Relaxed crystal structures

Tl2TeI6 (P21/c), relaxed in PBE:
{"group": "P2_1/c", "cell": {"a": 8, "b": 8.799, "c": 13.811, "beta": 124.63}, "sites": [["Tl", "4e", 0.2807, 0.1021, 0.7542], ["Te", "2a", 0, 0, 0], ["I", "4e", 0.1603, 0.0136, 0.2544], ["I", "4e", 0.2259, 0.7098, 0.043], ["I", "4e", 0.3542, 0.1816, 0.0474]]}

Tl2ZnI4 (P21), relaxed in PBE:
{"group": "P2_1", "cell": {"a": 8.104, "b": 8.385, "c": 9.858, "beta": 106.96}, "sites": [["Tl", "2a", 0.2357, 0.21, 0.5433], ["Tl", "2a", 0.2631, 0.3345, 0.0751], ["Zn", "2a", 0.7729, 0.2691, 0.7063], ["I", "2a", 0.5976, 0.316, 0.4375], ["I", "2a", 0.5671, 0.224, 0.8681], ["I", "2a", 0.976, 1.0172, 0.7336], ["I", "2a", -0.0242, 0.5198, 0.7881]]}

TlAlI4 (P21), relaxed in PBE:
{"group": "P2_1", "cell": {"a": 8.16, "b": 8.394, "c": 9.591, "beta": 105.18}, "sites": [["Tl", "2a", 0.2644, 0.325, -0.0627], ["Al", "2a", 0.7157, 0.3763, 0.8016], ["I", "2a", 0.5078, 0.0996, 0.2528], ["I", "2a", 0.5511, 0.1115, 0.7693], ["I", "2a", 1.1087, -0.0934, 0.9329], ["I", "2a", 0.913, 0.389, 0.635]]}

TlCaI3 (Cmcm), relaxed in PBE:
{"group": "Cmcm", "cell": {"a": 4.596, "b": 15.393, "c": 11.768}, "sites": [["Tl", "4c", 0, 0.2597, 0.25], ["Ca", "4a", 0, 0, 0], ["I", "4c", 0, 0.9276, 0.25], ["I", "8f", 0, 0.6352, 0.4468]]}

Tl2TeCl6 (Fm-3m), relaxed in PBE:
{"group": "Fm-3m", "cell": {"a": 10.396}, "sites": [["Tl", "8c", 0.25, 0.25, 0.25], ["Te", "4a", 0, 0, 0], ["Cl", "24e", 0.2467, 0, 0]]}

TlBe2I5 (P31m), relaxed in PBE:
{"group": "P31m", "cell": {"a": 6.949, "c": 7.765}, "sites": [["Tl", "1a", 0, 0, 0.53], ["Be", "2b", "1/3", "2/3", 0.2944], ["I", "2b", "1/3", "2/3", 0.5931], ["I", "3c", 0.3519, 0, 0.1642]]}

Li3TlI4 (Pmn21), relaxed in PBE:
{"group": "Pmn2_1", "cell": {"a": 9.795, "b": 8.271, "c": 7.706}, "sites": [["Tl", "2a", 0, 0.8356, 0], ["Li", "4b", 0.2536, 0.3371, 0.0057], ["Li", "2a", 0.5, 0.8141, 0.0113], ["I", "4b", 0.2853, 0.6437, 0.8627], ["I", "2a", 0, 0.23, 0.869], ["I", "2a", 0.5, 0.1533, 0.9576]]}

TlSr2I5 (I4cm), relaxed in PBE:
{"group": "I4cm", "cell": {"a": 9.22, "c": 15.612}, "sites": [["Tl", "4a", 0, 0, 0.27], ["Sr", "8c", 0.1561, 0.6561, 0.0026], ["I", "4a", 0, 0, -0.0021], ["I", "8c", 0.1512, 0.6512, 0.3642], ["I", "8c", 0.1494, 0.6494, 0.6351]]}

TlSrI3 (R3c), relaxed in PBE:
{"group": "R3c", "cell": {"a": 8.685, "c": 22.632}, "sites": [["Tl", "6a", 0, 0, 0.31], ["Sr", "6a", 0, 0, 0.0102], ["I", "18b", 0.0563, 0.3502, 0.0847]]}

TlCaI3 (R3c), relaxed in PBE:
{"group": "R3c", "cell": {"a": 8.48, "c": 21.657}, "sites": [["Tl", "6a", 0, 0, 0.302], ["Ca", "6a", 0, 0, 0.0063], ["I", "18b", 0.0708, 0.3423, 0.0843]]}

TlSr2I5 (Cc), relaxed in PBE:
{"group": "Cc", "cell": {"a": 16.786, "b": 8.478, "c": 12.045, "beta": 110.41}, "sites": [["Tl", "4a", 0.378, -0.0095, 0.795], ["Sr", "4a", 0.6259, 0.0084, 0.2089], ["Sr", "4a", 0.011, -0.0052, -0.0101], ["I", "4a", 0.0173, 0.1862, 0.2406], ["I", "4a", 0.1945, 0.1716, 0.6246], ["I", "4a", 0.4366, 0.1741, 0.0695], ["I", "4a", 0.6009, 0.1689, 0.4505], ["I", "4a", 0.8173, 0.123, 0.8527]]}

TlCa2I5 (Cc), relaxed in PBE:
{"group": "Cc", "cell": {"a": 16.092, "b": 8.13, "c": 11.677, "beta": 109.51}, "sites": [["Tl", "4a", 0.378, -0.0103, 0.795], ["Ca", "4a", 0.6274, 0.0122, 0.1975], ["Ca", "4a", 0.016, -0.0047, -0.018], ["I", "4a", 0.0242, 0.1852, 0.232], ["I", "4a", 0.1958, 0.1761, 0.6058], ["I", "4a", 0.4423, 0.1836, 0.0704], ["I", "4a", 0.6078, 0.1711, 0.4445], ["I", "4a", 0.8199, 0.0999, 0.8446]]}

TlBa2I5 (Cc), relaxed in PBE:
{"group": "Cc", "cell": {"a": 17.521, "b": 8.874, "c": 12.43, "beta": 111.48}, "sites": [["Tl", "4a", 0.378, -0.0062, 0.795], ["Ba", "4a", 0.6256, 0.0048, 0.2205], ["Ba", "4a", 0.0052, -0.0067, -0.002], ["I", "4a", 0.01, 0.1904, 0.2483], ["I", "4a", 0.1925, 0.166, 0.6458], ["I", "4a", 0.4322, 0.1637, 0.0687], ["I", "4a", 0.5908, 0.1667, 0.4546], ["I", "4a", 0.8155, 0.1484, 0.8556]]}
